Relaxed structures from a DFT study of an adlayer of atomic Cl on Ru(0001)

They can include metastable forms and reference structures, such as a clean host or a free molecule. Learned potentials proposed many of the starting structures, and made any amorphous part.

A slab (ClRu64), relaxed in rev-vdW-DF2 with the first 32 atoms held:
65
Lattice="10.8425 0 0 -5.4212 9.3898 0 0 0 22.5" pbc="T T F"
Ru 0 1.565 6
Ru 2.711 1.565 6
Ru 5.421 1.565 6
Ru 8.132 1.565 6
Ru -1.355 3.912 6
Ru 1.355 3.912 6
Ru 4.066 3.912 6
Ru 6.777 3.912 6
Ru -2.711 6.26 6
Ru 0 6.26 6
Ru 2.711 6.26 6
Ru 5.421 6.26 6
Ru -4.066 8.607 6
Ru -1.355 8.607 6
Ru 1.355 8.607 6
Ru 4.066 8.607 6
Ru 1.355 0.783 8.138
Ru 4.066 0.783 8.138
Ru 6.777 0.783 8.138
Ru 9.487 0.783 8.138
Ru 0 3.13 8.138
Ru 2.711 3.13 8.138
Ru 5.421 3.13 8.138
Ru 8.132 3.13 8.138
Ru -1.355 5.477 8.138
Ru 1.355 5.477 8.138
Ru 4.066 5.477 8.138
Ru 6.777 5.477 8.138
Ru -2.711 7.825 8.138
Ru 0 7.825 8.138
Ru 2.711 7.825 8.138
Ru 5.421 7.825 8.138
Ru 0.007 1.556 10.273
Ru 2.71 1.565 10.27
Ru 5.427 1.567 10.267
Ru 8.144 1.566 10.273
Ru -1.352 3.911 10.272
Ru 1.366 3.911 10.273
Ru 4.075 3.905 10.269
Ru 6.783 3.905 10.268
Ru 0.006 6.249 10.273
Ru -2.701 6.258 10.268
Ru 2.715 6.259 10.268
Ru 5.428 6.256 10.267
Ru -4.056 8.603 10.269
Ru -1.354 8.602 10.268
Ru 1.367 8.601 10.266
Ru 4.069 8.604 10.268
Ru 1.345 0.781 12.329
Ru 4.065 0.783 12.345
Ru 6.783 0.782 12.342
Ru 9.504 0.781 12.329
Ru 0.004 3.128 12.332
Ru 2.706 3.14 12.329
Ru 8.143 3.14 12.33
Ru 5.426 3.168 12.331
Ru -1.359 5.463 12.33
Ru 1.365 5.463 12.329
Ru 4.068 5.477 12.331
Ru 6.777 5.477 12.331
Ru -2.741 7.802 12.331
Ru 0.004 7.82 12.342
Ru 2.746 7.805 12.328
Ru 5.423 7.823 12.331
Cl 5.418 0.002 14.257

A slab (ClRu64), relaxed in rev-vdW-DF2 with the first 32 atoms held:
65
Lattice="10.8425 0 0 -5.4212 9.3898 0 0 0 22.5" pbc="T T F"
Ru 0 1.565 6
Ru 2.711 1.565 6
Ru 5.421 1.565 6
Ru 8.132 1.565 6
Ru -1.355 3.912 6
Ru 1.355 3.912 6
Ru 4.066 3.912 6
Ru 6.777 3.912 6
Ru -2.711 6.26 6
Ru 0 6.26 6
Ru 2.711 6.26 6
Ru 5.421 6.26 6
Ru -4.066 8.607 6
Ru -1.355 8.607 6
Ru 1.355 8.607 6
Ru 4.066 8.607 6
Ru 1.355 0.783 8.138
Ru 4.066 0.783 8.138
Ru 6.777 0.783 8.138
Ru 9.487 0.783 8.138
Ru 0 3.13 8.138
Ru 2.711 3.13 8.138
Ru 5.421 3.13 8.138
Ru 8.132 3.13 8.138
Ru -1.355 5.477 8.138
Ru 1.355 5.477 8.138
Ru 4.066 5.477 8.138
Ru 6.777 5.477 8.138
Ru -2.711 7.825 8.138
Ru 0 7.825 8.138
Ru 2.711 7.825 8.138
Ru 5.421 7.825 8.138
Ru 2.717 1.561 10.249
Ru 0.004 1.556 10.273
Ru 5.429 1.557 10.274
Ru 8.139 1.56 10.272
Ru -1.349 3.909 10.27
Ru 1.365 3.913 10.273
Ru 4.069 3.914 10.273
Ru 6.783 3.908 10.269
Ru -2.704 6.256 10.269
Ru 0.008 6.256 10.272
Ru 2.718 6.258 10.267
Ru 5.427 6.257 10.273
Ru -4.065 8.604 10.274
Ru -1.345 8.604 10.274
Ru 1.364 8.602 10.268
Ru 4.071 8.602 10.267
Ru 6.79 0.778 12.328
Ru 9.48 0.778 12.329
Ru -0.028 3.146 12.321
Ru 5.459 3.149 12.322
Ru 8.135 3.124 12.332
Ru -1.349 5.479 12.332
Ru 1.356 5.486 12.329
Ru 4.071 5.487 12.33
Ru 6.779 5.476 12.33
Ru -2.708 7.783 12.323
Ru 0.011 7.816 12.329
Ru 2.711 7.825 12.337
Ru 5.416 7.816 12.33
Ru 1.349 0.777 12.356
Ru 4.079 0.776 12.356
Ru 2.713 3.138 12.357
Cl 2.719 1.56 14.26

A slab (ClRu64), relaxed in rev-vdW-DF2 with the first 32 atoms held:
65
Lattice="10.8425 0 0 -5.4212 9.3898 0 0 0 22.5" pbc="T T F"
Ru 0 1.565 6
Ru 2.711 1.565 6
Ru 5.421 1.565 6
Ru 8.132 1.565 6
Ru -1.355 3.912 6
Ru 1.355 3.912 6
Ru 4.066 3.912 6
Ru 6.777 3.912 6
Ru -2.711 6.26 6
Ru 0 6.26 6
Ru 2.711 6.26 6
Ru 5.421 6.26 6
Ru -4.066 8.607 6
Ru -1.355 8.607 6
Ru 1.355 8.607 6
Ru 4.066 8.607 6
Ru 1.355 0.783 8.138
Ru 4.066 0.783 8.138
Ru 6.777 0.783 8.138
Ru 9.487 0.783 8.138
Ru 0 3.13 8.138
Ru 2.711 3.13 8.138
Ru 5.421 3.13 8.138
Ru 8.132 3.13 8.138
Ru -1.355 5.477 8.138
Ru 1.355 5.477 8.138
Ru 4.066 5.477 8.138
Ru 6.777 5.477 8.138
Ru -2.711 7.825 8.138
Ru 0 7.825 8.138
Ru 2.711 7.825 8.138
Ru 5.421 7.825 8.138
Ru 0.006 1.553 10.273
Ru 2.715 1.564 10.268
Ru 5.429 1.561 10.267
Ru 8.142 1.563 10.268
Ru -1.354 3.906 10.267
Ru 1.367 3.905 10.265
Ru 4.07 3.909 10.268
Ru 6.787 3.908 10.269
Ru -2.711 6.26 10.27
Ru 0.006 6.262 10.267
Ru 2.724 6.261 10.273
Ru 5.429 6.251 10.274
Ru -4.054 8.605 10.274
Ru -1.346 8.6 10.269
Ru 1.363 8.6 10.268
Ru 4.069 8.605 10.272
Ru 1.365 0.769 12.329
Ru 4.068 0.782 12.331
Ru 6.777 0.782 12.331
Ru 9.485 0.769 12.331
Ru 0.005 3.126 12.343
Ru 2.747 3.109 12.329
Ru 5.423 3.128 12.331
Ru 8.102 3.106 12.331
Ru -1.354 5.477 12.346
Ru 1.362 5.476 12.343
Ru 4.082 5.476 12.329
Ru 6.767 5.475 12.33
Ru -2.713 7.834 12.33
Ru 2.722 7.834 12.33
Ru 5.426 7.822 12.332
Ru 0.006 7.863 12.331
Cl -0.001 4.698 14.259

A slab (Cl3Ru64), relaxed in rev-vdW-DF2 with the first 32 atoms held:
67
Lattice="10.8425 0 0 -5.4212 9.3898 0 0 0 22.5" pbc="T T F"
Ru 0 1.565 6
Ru 2.711 1.565 6
Ru 5.421 1.565 6
Ru 8.132 1.565 6
Ru -1.355 3.912 6
Ru 1.355 3.912 6
Ru 4.066 3.912 6
Ru 6.777 3.912 6
Ru -2.711 6.26 6
Ru 0 6.26 6
Ru 2.711 6.26 6
Ru 5.421 6.26 6
Ru -4.066 8.607 6
Ru -1.355 8.607 6
Ru 1.355 8.607 6
Ru 4.066 8.607 6
Ru 1.355 0.783 8.138
Ru 4.066 0.783 8.138
Ru 6.777 0.783 8.138
Ru 9.487 0.783 8.138
Ru 0 3.13 8.138
Ru 2.711 3.13 8.138
Ru 5.421 3.13 8.138
Ru 8.132 3.13 8.138
Ru -1.355 5.477 8.138
Ru 1.355 5.477 8.138
Ru 4.066 5.477 8.138
Ru 6.777 5.477 8.138
Ru -2.711 7.825 8.138
Ru 0 7.825 8.138
Ru 2.711 7.825 8.138
Ru 5.421 7.825 8.138
Ru -1.348 3.91 10.247
Ru 0.014 1.557 10.268
Ru 2.716 1.551 10.272
Ru 5.42 1.565 10.27
Ru 8.136 1.563 10.274
Ru 1.357 3.903 10.268
Ru 4.08 3.904 10.267
Ru 6.776 3.899 10.28
Ru -2.696 6.255 10.27
Ru 0.001 6.268 10.276
Ru 2.72 6.265 10.266
Ru 5.427 6.26 10.272
Ru -4.06 8.612 10.274
Ru -1.338 8.612 10.278
Ru 1.364 8.599 10.276
Ru 4.068 8.607 10.273
Ru 1.36 0.804 12.324
Ru 4.08 0.787 12.331
Ru 6.772 0.772 12.329
Ru 9.483 0.753 12.318
Ru -0.019 3.106 12.345
Ru 2.722 3.123 12.34
Ru 5.434 3.091 12.326
Ru 8.133 3.125 12.348
Ru -1.337 5.465 12.337
Ru 1.382 5.498 12.326
Ru 4.049 5.459 12.33
Ru 6.767 5.489 12.322
Ru -2.707 7.83 12.34
Ru 0.016 7.848 12.328
Ru 5.434 7.84 12.344
Ru 2.701 7.867 12.327
Cl -1.342 3.923 14.27
Cl 2.716 4.708 14.262
Cl 6.775 7.036 14.263

A slab (Cl3Ru64), relaxed in rev-vdW-DF2 with the first 32 atoms held:
67
Lattice="10.8425 0 0 -5.4212 9.3898 0 0 0 22.5" pbc="T T F"
Ru 0 1.565 6
Ru 2.711 1.565 6
Ru 5.421 1.565 6
Ru 8.132 1.565 6
Ru -1.355 3.912 6
Ru 1.355 3.912 6
Ru 4.066 3.912 6
Ru 6.777 3.912 6
Ru -2.711 6.26 6
Ru 0 6.26 6
Ru 2.711 6.26 6
Ru 5.421 6.26 6
Ru -4.066 8.607 6
Ru -1.355 8.607 6
Ru 1.355 8.607 6
Ru 4.066 8.607 6
Ru 1.355 0.783 8.138
Ru 4.066 0.783 8.138
Ru 6.777 0.783 8.138
Ru 9.487 0.783 8.138
Ru 0 3.13 8.138
Ru 2.711 3.13 8.138
Ru 5.421 3.13 8.138
Ru 8.132 3.13 8.138
Ru -1.355 5.477 8.138
Ru 1.355 5.477 8.138
Ru 4.066 5.477 8.138
Ru 6.777 5.477 8.138
Ru -2.711 7.825 8.138
Ru 0 7.825 8.138
Ru 2.711 7.825 8.138
Ru 5.421 7.825 8.138
Ru 2.717 1.55 10.275
Ru 0.015 1.564 10.272
Ru 5.418 1.568 10.272
Ru 8.141 1.568 10.27
Ru -1.348 3.908 10.268
Ru 1.354 3.908 10.268
Ru 4.083 3.906 10.267
Ru 6.78 3.901 10.271
Ru -2.7 6.25 10.268
Ru 0 6.262 10.269
Ru 2.716 6.255 10.269
Ru 5.428 6.258 10.268
Ru -4.063 8.614 10.268
Ru -1.339 8.609 10.276
Ru 1.356 8.595 10.27
Ru 4.071 8.605 10.265
Ru 1.365 0.809 12.325
Ru 4.071 0.782 12.322
Ru 6.775 0.784 12.345
Ru 9.488 0.794 12.339
Ru -0.025 3.12 12.327
Ru 2.714 3.122 12.342
Ru 5.443 3.109 12.323
Ru 8.142 3.158 12.325
Ru -1.334 5.457 12.322
Ru 1.346 5.468 12.343
Ru 4.055 5.451 12.327
Ru 6.791 5.471 12.341
Ru -2.702 7.825 12.343
Ru -0.024 7.812 12.325
Ru 2.702 7.847 12.328
Ru 5.45 7.824 12.328
Cl 2.721 4.707 14.262
Cl 6.753 7.052 14.262
Cl 2.718 9.372 14.262

A slab (Cl3Ru64), relaxed in rev-vdW-DF2 with the first 32 atoms held:
67
Lattice="10.8425 0 0 -5.4212 9.3898 0 0 0 22.5" pbc="T T F"
Ru 0 1.565 6
Ru 2.711 1.565 6
Ru 5.421 1.565 6
Ru 8.132 1.565 6
Ru -1.355 3.912 6
Ru 1.355 3.912 6
Ru 4.066 3.912 6
Ru 6.777 3.912 6
Ru -2.711 6.26 6
Ru 0 6.26 6
Ru 2.711 6.26 6
Ru 5.421 6.26 6
Ru -4.066 8.607 6
Ru -1.355 8.607 6
Ru 1.355 8.607 6
Ru 4.066 8.607 6
Ru 1.355 0.783 8.138
Ru 4.066 0.783 8.138
Ru 6.777 0.783 8.138
Ru 9.487 0.783 8.138
Ru 0 3.13 8.138
Ru 2.711 3.13 8.138
Ru 5.421 3.13 8.138
Ru 8.132 3.13 8.138
Ru -1.355 5.477 8.138
Ru 1.355 5.477 8.138
Ru 4.066 5.477 8.138
Ru 6.777 5.477 8.138
Ru -2.711 7.825 8.138
Ru 0 7.825 8.138
Ru 2.711 7.825 8.138
Ru 5.421 7.825 8.138
Ru -1.347 3.906 10.245
Ru 5.425 6.258 10.248
Ru 0.016 1.567 10.28
Ru 2.718 1.558 10.276
Ru 5.42 1.566 10.272
Ru 8.133 1.567 10.27
Ru 1.359 3.906 10.274
Ru 4.068 3.908 10.279
Ru 6.78 3.901 10.272
Ru 2.711 6.244 10.283
Ru -2.7 6.258 10.275
Ru 0.008 6.262 10.273
Ru -4.061 8.612 10.272
Ru -1.346 8.605 10.269
Ru 1.352 8.603 10.27
Ru 4.082 8.602 10.268
Ru 1.384 0.782 12.327
Ru 4.054 0.783 12.332
Ru 6.774 0.777 12.344
Ru 9.489 0.757 12.322
Ru 2.718 3.117 12.327
Ru 5.406 3.096 12.319
Ru 8.137 3.148 12.335
Ru -1.341 5.481 12.347
Ru 1.369 5.477 12.322
Ru 6.753 5.482 12.328
Ru -0.029 7.81 12.327
Ru 2.685 7.833 12.323
Ru 5.447 7.815 12.341
Ru -2.678 7.857 12.318
Ru 0.004 3.136 12.354
Ru 4.064 5.463 12.352
Cl -1.377 3.909 14.269
Cl 5.427 6.266 14.268
Cl 2.716 9.388 14.263

A slab (Cl3Ru64), relaxed in rev-vdW-DF2 with the first 32 atoms held:
67
Lattice="10.8425 0 0 -5.4212 9.3898 0 0 0 22.5" pbc="T T F"
Ru 0 1.565 6
Ru 2.711 1.565 6
Ru 5.421 1.565 6
Ru 8.132 1.565 6
Ru -1.355 3.912 6
Ru 1.355 3.912 6
Ru 4.066 3.912 6
Ru 6.777 3.912 6
Ru -2.711 6.26 6
Ru 0 6.26 6
Ru 2.711 6.26 6
Ru 5.421 6.26 6
Ru -4.066 8.607 6
Ru -1.355 8.607 6
Ru 1.355 8.607 6
Ru 4.066 8.607 6
Ru 1.355 0.783 8.138
Ru 4.066 0.783 8.138
Ru 6.777 0.783 8.138
Ru 9.487 0.783 8.138
Ru 0 3.13 8.138
Ru 2.711 3.13 8.138
Ru 5.421 3.13 8.138
Ru 8.132 3.13 8.138
Ru -1.355 5.477 8.138
Ru 1.355 5.477 8.138
Ru 4.066 5.477 8.138
Ru 6.777 5.477 8.138
Ru -2.711 7.825 8.138
Ru 0 7.825 8.138
Ru 2.711 7.825 8.138
Ru 5.421 7.825 8.138
Ru 4.072 3.909 10.245
Ru -0.004 1.556 10.28
Ru 2.71 1.566 10.266
Ru 5.437 1.565 10.28
Ru 8.144 1.556 10.273
Ru -1.353 3.905 10.272
Ru 1.363 3.9 10.263
Ru 6.786 3.909 10.275
Ru -2.713 6.251 10.281
Ru 0.004 6.265 10.268
Ru 2.724 6.266 10.28
Ru 5.429 6.258 10.275
Ru -4.065 8.601 10.272
Ru -1.342 8.597 10.266
Ru 1.361 8.602 10.27
Ru 4.074 8.609 10.273
Ru 4.072 0.748 12.324
Ru 1.355 0.76 12.337
Ru 6.8 0.769 12.328
Ru 9.469 0.769 12.335
Ru -0.013 3.136 12.335
Ru 2.738 3.142 12.326
Ru 8.112 3.104 12.324
Ru -1.354 5.455 12.341
Ru 1.333 5.491 12.323
Ru 4.082 5.479 12.348
Ru 6.791 5.482 12.322
Ru -2.722 7.83 12.336
Ru 0.045 7.849 12.323
Ru 2.715 7.85 12.33
Ru 5.397 7.81 12.327
Ru 5.434 3.14 12.35
Cl 2.71 0.001 14.267
Cl 4.043 3.896 14.273
Cl 0.002 4.693 14.267

A slab (Cl4Ru64), relaxed in rev-vdW-DF2 with the first 32 atoms held:
68
Lattice="10.8425 0 0 -5.4212 9.3898 0 0 0 22.5" pbc="T T F"
Ru 0 1.565 6
Ru 2.711 1.565 6
Ru 5.421 1.565 6
Ru 8.132 1.565 6
Ru -1.355 3.912 6
Ru 1.355 3.912 6
Ru 4.066 3.912 6
Ru 6.777 3.912 6
Ru -2.711 6.26 6
Ru 0 6.26 6
Ru 2.711 6.26 6
Ru 5.421 6.26 6
Ru -4.066 8.607 6
Ru -1.355 8.607 6
Ru 1.355 8.607 6
Ru 4.066 8.607 6
Ru 1.355 0.783 8.138
Ru 4.066 0.783 8.138
Ru 6.777 0.783 8.138
Ru 9.487 0.783 8.138
Ru 0 3.13 8.138
Ru 2.711 3.13 8.138
Ru 5.421 3.13 8.138
Ru 8.132 3.13 8.138
Ru -1.355 5.477 8.138
Ru 1.355 5.477 8.138
Ru 4.066 5.477 8.138
Ru 6.777 5.477 8.138
Ru -2.711 7.825 8.138
Ru 0 7.825 8.138
Ru 2.711 7.825 8.138
Ru 5.421 7.825 8.138
Ru -1.348 3.909 10.247
Ru 2.717 1.548 10.276
Ru 0.018 1.56 10.277
Ru 5.416 1.568 10.274
Ru 8.135 1.569 10.27
Ru 1.355 3.905 10.27
Ru 4.082 3.905 10.271
Ru 6.774 3.899 10.276
Ru -2.697 6.255 10.268
Ru 0.002 6.268 10.275
Ru 2.717 6.256 10.272
Ru 5.425 6.258 10.272
Ru -4.06 8.613 10.271
Ru -1.337 8.611 10.277
Ru 1.355 8.598 10.274
Ru 4.072 8.603 10.268
Ru 1.374 0.801 12.324
Ru 4.069 0.783 12.326
Ru 6.77 0.777 12.343
Ru 9.49 0.76 12.321
Ru -0.016 3.116 12.34
Ru 2.722 3.12 12.34
Ru 5.431 3.104 12.324
Ru 8.135 3.151 12.337
Ru 4.056 5.447 12.328
Ru -1.334 5.467 12.336
Ru 1.375 5.487 12.326
Ru 6.764 5.485 12.322
Ru -2.705 7.833 12.341
Ru -0.02 7.826 12.326
Ru 2.701 7.849 12.328
Ru 5.455 7.826 12.33
Cl -1.349 3.913 14.273
Cl 2.714 4.71 14.264
Cl 6.759 7.041 14.263
Cl 2.724 9.378 14.264

A slab (Cl4Ru64), relaxed in rev-vdW-DF2 with the first 32 atoms held:
68
Lattice="10.8425 0 0 -5.4212 9.3898 0 0 0 22.5" pbc="T T F"
Ru 0 1.565 6
Ru 2.711 1.565 6
Ru 5.421 1.565 6
Ru 8.132 1.565 6
Ru -1.355 3.912 6
Ru 1.355 3.912 6
Ru 4.066 3.912 6
Ru 6.777 3.912 6
Ru -2.711 6.26 6
Ru 0 6.26 6
Ru 2.711 6.26 6
Ru 5.421 6.26 6
Ru -4.066 8.607 6
Ru -1.355 8.607 6
Ru 1.355 8.607 6
Ru 4.066 8.607 6
Ru 1.355 0.783 8.138
Ru 4.066 0.783 8.138
Ru 6.777 0.783 8.138
Ru 9.487 0.783 8.138
Ru 0 3.13 8.138
Ru 2.711 3.13 8.138
Ru 5.421 3.13 8.138
Ru 8.132 3.13 8.138
Ru -1.355 5.477 8.138
Ru 1.355 5.477 8.138
Ru 4.066 5.477 8.138
Ru 6.777 5.477 8.138
Ru -2.711 7.825 8.138
Ru 0 7.825 8.138
Ru 2.711 7.825 8.138
Ru 5.421 7.825 8.138
Ru 2.719 1.556 10.25
Ru -1.353 3.911 10.249
Ru 0.009 1.559 10.283
Ru 5.417 1.563 10.281
Ru 8.132 1.569 10.274
Ru 1.364 3.913 10.277
Ru 4.075 3.916 10.277
Ru 6.774 3.898 10.28
Ru -2.697 6.257 10.266
Ru 0.007 6.266 10.271
Ru 2.716 6.253 10.273
Ru 5.415 6.254 10.269
Ru -4.066 8.61 10.267
Ru -1.338 8.609 10.279
Ru 1.356 8.598 10.275
Ru 4.067 8.604 10.268
Ru 1.376 0.799 12.332
Ru 4.057 0.789 12.349
Ru 6.784 0.774 12.338
Ru 9.475 0.759 12.319
Ru -0.023 3.148 12.325
Ru 2.726 3.138 12.349
Ru 5.429 3.146 12.319
Ru 8.135 3.148 12.339
Ru -1.327 5.472 12.342
Ru 1.377 5.499 12.315
Ru 4.042 5.451 12.324
Ru 6.749 5.485 12.323
Ru -2.708 7.803 12.322
Ru -0.006 7.801 12.324
Ru 2.698 7.819 12.344
Ru 5.44 7.804 12.328
Cl 8.142 0.005 14.265
Cl 2.687 1.569 14.274
Cl -1.362 3.914 14.274
Cl 6.766 7.049 14.262

A slab (Cl4Ru64), relaxed in rev-vdW-DF2 with the first 32 atoms held:
68
Lattice="10.8425 0 0 -5.4212 9.3898 0 0 0 22.5" pbc="T T F"
Ru 0 1.565 6
Ru 2.711 1.565 6
Ru 5.421 1.565 6
Ru 8.132 1.565 6
Ru -1.355 3.912 6
Ru 1.355 3.912 6
Ru 4.066 3.912 6
Ru 6.777 3.912 6
Ru -2.711 6.26 6
Ru 0 6.26 6
Ru 2.711 6.26 6
Ru 5.421 6.26 6
Ru -4.066 8.607 6
Ru -1.355 8.607 6
Ru 1.355 8.607 6
Ru 4.066 8.607 6
Ru 1.355 0.783 8.138
Ru 4.066 0.783 8.138
Ru 6.777 0.783 8.138
Ru 9.487 0.783 8.138
Ru 0 3.13 8.138
Ru 2.711 3.13 8.138
Ru 5.421 3.13 8.138
Ru 8.132 3.13 8.138
Ru -1.355 5.477 8.138
Ru 1.355 5.477 8.138
Ru 4.066 5.477 8.138
Ru 6.777 5.477 8.138
Ru -2.711 7.825 8.138
Ru 0 7.825 8.138
Ru 2.711 7.825 8.138
Ru 5.421 7.825 8.138
Ru -0.002 1.557 10.276
Ru 2.715 1.575 10.27
Ru 5.433 1.566 10.273
Ru 8.151 1.55 10.27
Ru -1.344 3.913 10.273
Ru 1.374 3.897 10.27
Ru 4.064 3.904 10.276
Ru 6.782 3.923 10.27
Ru 5.441 6.245 10.27
Ru -2.713 6.252 10.276
Ru 0.005 6.27 10.27
Ru 2.722 6.261 10.273
Ru -4.054 8.608 10.273
Ru -1.336 8.592 10.27
Ru 1.353 8.599 10.276
Ru 4.071 8.617 10.27
Ru 1.364 0.782 12.337
Ru 4.051 0.766 12.331
Ru 6.784 0.783 12.334
Ru 9.505 0.791 12.327
Ru 0.007 3.131 12.335
Ru 2.73 3.138 12.326
Ru 5.428 3.129 12.338
Ru 8.118 3.112 12.331
Ru -1.348 5.477 12.337
Ru 1.34 5.461 12.33
Ru 4.074 5.478 12.334
Ru 6.795 5.486 12.327
Ru -2.704 7.826 12.335
Ru 0.02 7.832 12.326
Ru 2.718 7.825 12.338
Ru 5.407 7.807 12.331
Cl 2.71 0.003 14.268
Cl 6.776 2.35 14.268
Cl 0 4.697 14.268
Cl 4.066 7.045 14.268

A slab (Cl4Ru64), relaxed in rev-vdW-DF2 with the first 32 atoms held:
68
Lattice="10.8425 0 0 -5.4212 9.3898 0 0 0 22.5" pbc="T T F"
Ru 0 1.565 6
Ru 2.711 1.565 6
Ru 5.421 1.565 6
Ru 8.132 1.565 6
Ru -1.355 3.912 6
Ru 1.355 3.912 6
Ru 4.066 3.912 6
Ru 6.777 3.912 6
Ru -2.711 6.26 6
Ru 0 6.26 6
Ru 2.711 6.26 6
Ru 5.421 6.26 6
Ru -4.066 8.607 6
Ru -1.355 8.607 6
Ru 1.355 8.607 6
Ru 4.066 8.607 6
Ru 1.355 0.783 8.138
Ru 4.066 0.783 8.138
Ru 6.777 0.783 8.138
Ru 9.487 0.783 8.138
Ru 0 3.13 8.138
Ru 2.711 3.13 8.138
Ru 5.421 3.13 8.138
Ru 8.132 3.13 8.138
Ru -1.355 5.477 8.138
Ru 1.355 5.477 8.138
Ru 4.066 5.477 8.138
Ru 6.777 5.477 8.138
Ru -2.711 7.825 8.138
Ru 0 7.825 8.138
Ru 2.711 7.825 8.138
Ru 5.421 7.825 8.138
Ru -1.349 3.907 10.247
Ru 4.073 3.907 10.247
Ru 0.005 1.557 10.272
Ru 2.718 1.558 10.272
Ru 5.427 1.557 10.272
Ru 8.139 1.558 10.272
Ru 1.36 3.896 10.291
Ru 6.781 3.896 10.291
Ru -2.695 6.261 10.264
Ru -0.003 6.262 10.267
Ru 2.726 6.262 10.264
Ru 5.419 6.262 10.267
Ru -4.059 8.611 10.274
Ru -1.349 8.617 10.281
Ru 1.363 8.611 10.274
Ru 4.072 8.617 10.281
Ru 1.36 0.806 12.32
Ru 4.067 0.77 12.325
Ru 6.782 0.806 12.32
Ru 9.488 0.77 12.325
Ru -0.021 3.112 12.348
Ru 2.737 3.113 12.346
Ru 5.4 3.111 12.348
Ru 8.159 3.112 12.346
Ru -1.353 5.449 12.322
Ru 4.069 5.449 12.322
Ru 1.361 5.508 12.303
Ru 6.782 5.508 12.303
Ru -2.725 7.838 12.334
Ru 0.024 7.843 12.338
Ru 2.697 7.839 12.334
Ru 5.445 7.843 12.338
Cl -1.351 3.955 14.281
Cl 4.071 3.957 14.281
Cl 1.358 7.032 14.269
Cl 6.78 7.033 14.269

A slab (Cl6Ru64), relaxed in rev-vdW-DF2 with the first 32 atoms held:
70
Lattice="10.8425 0 0 -5.4212 9.3898 0 0 0 22.5" pbc="T T F"
Ru 0 1.565 6
Ru 2.711 1.565 6
Ru 5.421 1.565 6
Ru 8.132 1.565 6
Ru -1.355 3.912 6
Ru 1.355 3.912 6
Ru 4.066 3.912 6
Ru 6.777 3.912 6
Ru -2.711 6.26 6
Ru 0 6.26 6
Ru 2.711 6.26 6
Ru 5.421 6.26 6
Ru -4.066 8.607 6
Ru -1.355 8.607 6
Ru 1.355 8.607 6
Ru 4.066 8.607 6
Ru 1.355 0.783 8.138
Ru 4.066 0.783 8.138
Ru 6.777 0.783 8.138
Ru 9.487 0.783 8.138
Ru 0 3.13 8.138
Ru 2.711 3.13 8.138
Ru 5.421 3.13 8.138
Ru 8.132 3.13 8.138
Ru -1.355 5.477 8.138
Ru 1.355 5.477 8.138
Ru 4.066 5.477 8.138
Ru 6.777 5.477 8.138
Ru -2.711 7.825 8.138
Ru 0 7.825 8.138
Ru 2.711 7.825 8.138
Ru 5.421 7.825 8.138
Ru 0.009 1.567 10.284
Ru 2.713 1.564 10.269
Ru 5.431 1.567 10.284
Ru 8.135 1.564 10.269
Ru -1.348 3.906 10.254
Ru 1.355 3.898 10.281
Ru 4.074 3.906 10.254
Ru 6.776 3.898 10.281
Ru -2.703 6.26 10.276
Ru 0.003 6.262 10.265
Ru 2.718 6.26 10.276
Ru 5.424 6.262 10.265
Ru -4.07 8.61 10.273
Ru -1.343 8.611 10.275
Ru 1.351 8.61 10.273
Ru 4.079 8.611 10.275
Ru 1.388 0.784 12.335
Ru 4.061 0.772 12.316
Ru 6.81 0.784 12.335
Ru 9.482 0.772 12.316
Ru -0.022 3.136 12.339
Ru 2.725 3.141 12.323
Ru 5.4 3.136 12.339
Ru 8.147 3.141 12.323
Ru -1.353 5.445 12.316
Ru 4.068 5.445 12.316
Ru 1.336 5.504 12.318
Ru 6.757 5.504 12.318
Ru -2.693 7.848 12.309
Ru 0.017 7.785 12.34
Ru 2.728 7.848 12.309
Ru 5.438 7.785 12.34
Cl 2.761 0.129 14.279
Cl 8.183 0.13 14.279
Cl -1.4 3.857 14.279
Cl 4.021 3.857 14.279
Cl 0.78 6.694 14.379
Cl 6.199 6.694 14.379

A slab (Cl6Ru64), relaxed in rev-vdW-DF2 with the first 32 atoms held:
70
Lattice="10.8425 0 0 -5.4212 9.3898 0 0 0 22.5" pbc="T T F"
Ru 0 1.565 6
Ru 2.711 1.565 6
Ru 5.421 1.565 6
Ru 8.132 1.565 6
Ru -1.355 3.912 6
Ru 1.355 3.912 6
Ru 4.066 3.912 6
Ru 6.777 3.912 6
Ru -2.711 6.26 6
Ru 0 6.26 6
Ru 2.711 6.26 6
Ru 5.421 6.26 6
Ru -4.066 8.607 6
Ru -1.355 8.607 6
Ru 1.355 8.607 6
Ru 4.066 8.607 6
Ru 1.355 0.783 8.138
Ru 4.066 0.783 8.138
Ru 6.777 0.783 8.138
Ru 9.487 0.783 8.138
Ru 0 3.13 8.138
Ru 2.711 3.13 8.138
Ru 5.421 3.13 8.138
Ru 8.132 3.13 8.138
Ru -1.355 5.477 8.138
Ru 1.355 5.477 8.138
Ru 4.066 5.477 8.138
Ru 6.777 5.477 8.138
Ru -2.711 7.825 8.138
Ru 0 7.825 8.138
Ru 2.711 7.825 8.138
Ru 5.421 7.825 8.138
Ru 0.005 1.562 10.291
Ru 2.712 1.563 10.269
Ru 5.429 1.561 10.281
Ru 8.137 1.56 10.271
Ru -1.345 3.909 10.254
Ru 1.353 3.893 10.276
Ru 4.073 3.904 10.252
Ru 6.779 3.9 10.281
Ru -2.703 6.262 10.276
Ru -0.002 6.262 10.263
Ru 2.721 6.259 10.268
Ru 5.424 6.262 10.265
Ru -4.072 8.607 10.275
Ru -1.347 8.608 10.276
Ru 1.353 8.613 10.273
Ru 4.076 8.614 10.286
Ru 1.385 0.781 12.336
Ru 4.059 0.769 12.316
Ru 6.815 0.798 12.343
Ru 9.464 0.78 12.339
Ru -0.019 3.142 12.34
Ru 2.727 3.138 12.321
Ru 5.398 3.134 12.332
Ru 8.159 3.148 12.32
Ru 4.072 5.437 12.313
Ru -1.354 5.457 12.319
Ru 1.35 5.493 12.295
Ru 6.758 5.509 12.319
Ru -2.692 7.845 12.315
Ru 0.026 7.797 12.332
Ru 2.703 7.806 12.308
Ru 5.432 7.786 12.342
Cl 2.761 0.118 14.278
Cl 4.027 3.838 14.28
Cl -1.33 3.983 14.28
Cl 1.246 6.92 14.28
Cl 8.143 0.647 14.382
Cl 6.17 6.681 14.383
